Relaxed structures from a DFT study of AlMe3 adsorbed on Si(110), with one H on each top Si atom

They can include metastable forms and reference structures, such as a clean host or a free molecule. Learned potentials proposed many of the starting structures, and made any amorphous part.

A slab (AlC3H33Si60), relaxed in r2SCAN+rVV10 with the first 24 atoms held:
97
Lattice="11.531 0 0 0 10.8715 0 0 0 31" pbc="T T F"
H 0 0.874 5
H 3.844 0.874 5
H 7.687 0.874 5
H 1.922 3.203 5
H 5.766 3.203 5
H 9.609 3.203 5
H 0 6.309 5
H 3.844 6.309 5
H 7.687 6.309 5
H 1.922 8.639 5
H 5.766 8.639 5
H 9.609 8.639 5
Si 0 0 6.214
Si 3.844 0 6.214
Si 7.687 0 6.214
Si 1.922 4.077 6.214
Si 5.766 4.077 6.214
Si 9.609 4.077 6.214
Si 0 5.436 6.214
Si 3.844 5.436 6.214
Si 7.687 5.436 6.214
Si 1.922 9.513 6.214
Si 5.766 9.513 6.214
Si 9.609 9.513 6.214
Si 0 1.358 8.13
Si 3.844 1.358 8.129
Si 7.687 1.36 8.126
Si 1.922 2.717 8.126
Si 5.765 2.717 8.13
Si 9.61 2.717 8.129
Si 0 6.796 8.128
Si 3.844 6.796 8.129
Si 7.687 6.796 8.126
Si 1.923 8.155 8.13
Si 5.765 8.155 8.13
Si 9.609 8.154 8.128
Si 3.845 0 10.049
Si 7.686 -0.001 10.042
Si 1.922 4.079 10.042
Si 5.765 4.079 10.049
Si 9.61 4.079 10.047
Si 0.001 5.437 10.046
Si 7.687 5.436 10.042
Si 9.608 9.512 10.047
Si 0 10.87 10.049
Si 3.844 5.438 10.05
Si 1.923 9.511 10.052
Si 5.764 9.51 10.053
Si 0 1.359 11.968
Si 3.84 1.36 11.968
Si 7.691 1.358 11.958
Si 1.92 2.721 11.958
Si 5.767 2.714 11.969
Si 9.609 2.721 11.967
Si 0 6.794 11.967
Si 3.846 6.79 11.977
Si 7.685 6.793 11.96
Si 1.923 8.152 11.974
Si 5.765 8.158 11.98
Si 9.609 8.152 11.966
Si 1.909 4.075 13.874
Si 5.769 4.107 13.869
Si 9.609 4.083 13.883
Si 3.829 5.423 13.897
Si 7.699 5.44 13.881
Si 11.528 5.429 13.879
Si 1.923 9.523 13.882
Si 5.77 9.534 13.892
Si 9.612 9.519 13.876
Si 0.001 10.864 13.879
Si 3.842 10.87 13.882
Si 7.698 10.869 13.868
H 3.829 0.887 15.085
H 7.723 0.899 15.056
H 11.528 0.865 15.093
H 1.883 3.179 15.066
H 5.776 3.175 15.071
H 9.605 3.208 15.096
H 0.002 6.302 15.092
H 3.84 6.308 15.1
H 7.7 6.348 15.063
H 9.607 8.649 15.091
H 1.924 8.65 15.096
H 5.772 8.662 15.106
H 5.784 0.673 16.756
H 3.388 4.501 16.917
H 7.895 4.538 17.018
H 3.105 2.761 17.059
Al 5.654 3.231 17.218
H 6.549 5.675 17.162
H 7.339 1.247 17.367
C 6.258 1.378 17.445
C 3.736 3.585 17.401
C 6.921 4.701 17.489
H 5.969 1.055 18.453
H 3.526 3.711 18.472
H 7.115 4.789 18.565

A slab (AlC3H33Si60), relaxed in r2SCAN+rVV10 with the first 24 atoms held:
97
Lattice="11.531 0 0 0 10.8715 0 0 0 31" pbc="T T F"
H 0 0.874 5
H 3.844 0.874 5
H 7.687 0.874 5
H 1.922 3.203 5
H 5.766 3.203 5
H 9.609 3.203 5
H 0 6.309 5
H 3.844 6.309 5
H 7.687 6.309 5
H 1.922 8.639 5
H 5.766 8.639 5
H 9.609 8.639 5
Si 0 0 6.214
Si 3.844 0 6.214
Si 7.687 0 6.214
Si 1.922 4.077 6.214
Si 5.766 4.077 6.214
Si 9.609 4.077 6.214
Si 0 5.436 6.214
Si 3.844 5.436 6.214
Si 7.687 5.436 6.214
Si 1.922 9.513 6.214
Si 5.766 9.513 6.214
Si 9.609 9.513 6.214
Si 0 1.358 8.129
Si 3.844 1.358 8.129
Si 7.686 1.36 8.127
Si 1.922 2.717 8.126
Si 5.764 2.718 8.131
Si 9.609 2.717 8.129
Si 0 6.797 8.128
Si 3.844 6.795 8.13
Si 7.686 6.796 8.125
Si 1.922 8.155 8.13
Si 5.765 8.155 8.13
Si 9.609 8.154 8.128
Si -0.001 -0.001 10.049
Si 7.684 0 10.043
Si 1.922 4.078 10.04
Si 9.61 4.078 10.048
Si 0 5.437 10.046
Si 7.687 5.435 10.041
Si 9.607 9.514 10.047
Si 3.844 0.002 10.05
Si 5.764 4.079 10.052
Si 3.843 5.438 10.051
Si 1.923 9.512 10.052
Si 5.763 9.511 10.052
Si 3.84 1.36 11.971
Si 7.689 1.358 11.962
Si 11.53 1.359 11.968
Si 1.919 2.721 11.956
Si 5.766 2.716 11.975
Si 9.608 2.721 11.969
Si 3.844 6.79 11.978
Si 7.685 6.794 11.956
Si 11.53 6.795 11.967
Si 1.922 8.154 11.975
Si 5.763 8.156 11.978
Si 9.608 8.153 11.965
Si 1.905 4.074 13.871
Si 5.767 4.114 13.874
Si 9.606 4.085 13.884
Si 3.823 5.424 13.899
Si 7.699 5.446 13.878
Si 11.526 5.43 13.878
Si 1.923 9.524 13.885
Si 5.77 9.529 13.889
Si 9.612 9.518 13.876
Si 0 10.864 13.88
Si 3.844 10.868 13.885
Si 7.696 10.866 13.87
H 3.841 0.881 15.091
H 7.714 0.89 15.061
H 11.526 0.866 15.093
H 1.875 3.175 15.059
H 5.778 3.193 15.084
H 9.599 3.214 15.099
H 0.002 6.301 15.092
H 3.829 6.307 15.104
H 7.706 6.358 15.056
H 9.608 8.647 15.09
H 1.922 8.651 15.098
H 5.771 8.656 15.103
H 5.926 0.793 16.895
H 3.227 4.418 16.939
H 3.102 2.656 17.003
H 7.722 4.859 17.118
H 6.271 5.866 17.058
Al 5.599 3.353 17.221
H 7.47 1.544 17.315
C 3.653 3.517 17.387
C 6.393 1.581 17.493
C 6.697 4.954 17.485
H 6.236 1.301 18.542
H 3.426 3.576 18.46
H 6.775 5.128 18.566

A slab (AlC3H33Si60), relaxed in r2SCAN+rVV10 with the first 24 atoms held:
97
Lattice="11.531 0 0 0 10.8715 0 0 0 31" pbc="T T F"
H 0 0.874 5
H 3.844 0.874 5
H 7.687 0.874 5
H 1.922 3.203 5
H 5.766 3.203 5
H 9.609 3.203 5
H 0 6.309 5
H 3.844 6.309 5
H 7.687 6.309 5
H 1.922 8.639 5
H 5.766 8.639 5
H 9.609 8.639 5
Si 0 0 6.214
Si 3.844 0 6.214
Si 7.687 0 6.214
Si 1.922 4.077 6.214
Si 5.766 4.077 6.214
Si 9.609 4.077 6.214
Si 0 5.436 6.214
Si 3.844 5.436 6.214
Si 7.687 5.436 6.214
Si 1.922 9.513 6.214
Si 5.766 9.513 6.214
Si 9.609 9.513 6.214
Si 0 1.36 8.13
Si 3.844 1.361 8.128
Si 7.688 1.36 8.125
Si 1.921 2.719 8.13
Si 5.766 2.718 8.128
Si 9.61 2.719 8.13
Si 0 6.794 8.129
Si 3.844 6.794 8.129
Si 7.688 6.796 8.127
Si 1.922 8.153 8.125
Si 5.765 8.153 8.129
Si 9.611 8.154 8.131
Si 3.843 0.002 10.046
Si 7.688 -0.001 10.041
Si 5.768 4.078 10.047
Si 3.845 5.435 10.049
Si 7.691 5.436 10.043
Si 1.922 9.514 10.04
Si 5.765 9.514 10.048
Si 0.001 0.002 10.051
Si 1.921 4.077 10.052
Si 9.612 4.075 10.052
Si -0.001 5.438 10.05
Si 9.61 9.514 10.052
Si 0 1.354 11.978
Si 3.845 1.36 11.966
Si 7.69 1.359 11.955
Si 1.921 2.718 11.974
Si 5.766 2.718 11.965
Si 9.611 2.72 11.977
Si 0.003 6.796 11.972
Si 3.845 6.795 11.968
Si 7.685 6.794 11.962
Si 1.925 8.156 11.956
Si 5.767 8.156 11.969
Si 9.609 8.152 11.975
Si 7.676 0.011 13.877
Si 1.921 4.088 13.885
Si 5.763 4.082 13.876
Si 9.605 4.092 13.889
Si -0.001 5.432 13.885
Si 3.844 5.429 13.88
Si 7.679 5.429 13.869
Si 1.939 9.51 13.87
Si 5.768 9.521 13.883
Si 9.607 9.552 13.874
Si 0.021 10.861 13.899
Si 3.849 10.866 13.877
H 0.015 0.871 15.104
H 3.842 0.866 15.092
H 7.667 0.924 15.055
H 1.921 3.215 15.098
H 5.766 3.211 15.09
H 9.603 3.22 15.102
H 0.001 6.316 15.092
H 3.849 6.302 15.093
H 7.661 6.325 15.061
H 1.97 8.611 15.059
H 9.596 8.631 15.085
H 5.776 8.651 15.099
H 9.413 6.25 16.915
H 0.638 9.832 16.945
H 9.151 0.457 17.027
H 0.733 8.067 16.991
H 7.682 10.351 17.139
Al 9.78 8.807 17.22
H 7.876 7.033 17.3
C 0.197 8.934 17.384
C 8.95 7.052 17.497
C 8.717 10.433 17.48
H 0.427 8.977 18.458
H 9.083 6.78 18.552
H 8.669 10.628 18.559
